Relaxed surfaces of VPt3 (Pm-3m)

Miller indices refer to the conventional cell with roughly a = 3.9 Å. A slab's termination, or an adsorbate's site, needn't be the most stable one. Unless it was free, the lattice is the bulk crystal's, which may come from another functional.

A (111) slab with O added as an adsorbate (1 O, 12 Pt and 4 V atoms, net moment 2.1 μB), relaxed in RPBE with the first 8 atoms held:
17
Lattice="5.5762 0 0 2.7881 4.8292 0 0 0 21.3895" pbc="T T F"
Pt 4.212 2.432 6.021
Pt 6.941 2.432 6.021
Pt 5.576 4.795 6.021
V 0 0 6.151
V 5.576 3.219 8.098
Pt 1.4 0.808 8.321
Pt 4.176 0.808 8.321
Pt 2.788 3.213 8.321
Pt 5.576 1.617 10.534
Pt 4.189 4.02 10.534
Pt 6.964 4.02 10.534
V 2.787 1.611 10.743
Pt 2.789 0.042 12.818
Pt 1.428 2.394 12.819
Pt 4.146 2.395 12.818
V 5.576 0 13.314
O 0 0 14.891

A (111) slab (12 Pt and 4 V atoms, net moment 3.8 μB), relaxed in RPBE with the first 8 atoms held:
16
Lattice="5.5762 0 0 2.7881 4.8292 0 0 0 21.3895" pbc="T T F"
Pt 4.212 2.432 6.021
Pt 6.941 2.432 6.021
Pt 5.576 4.795 6.021
V 0 0 6.151
V 5.576 3.219 8.098
Pt 1.4 0.808 8.321
Pt 4.176 0.808 8.321
Pt 2.788 3.213 8.321
Pt 5.576 1.617 10.567
Pt 4.189 4.021 10.567
Pt 6.964 4.02 10.566
V 2.789 1.61 10.787
V 0 0 12.738
Pt 2.789 0.034 12.867
Pt 1.424 2.397 12.867
Pt 4.153 2.398 12.868
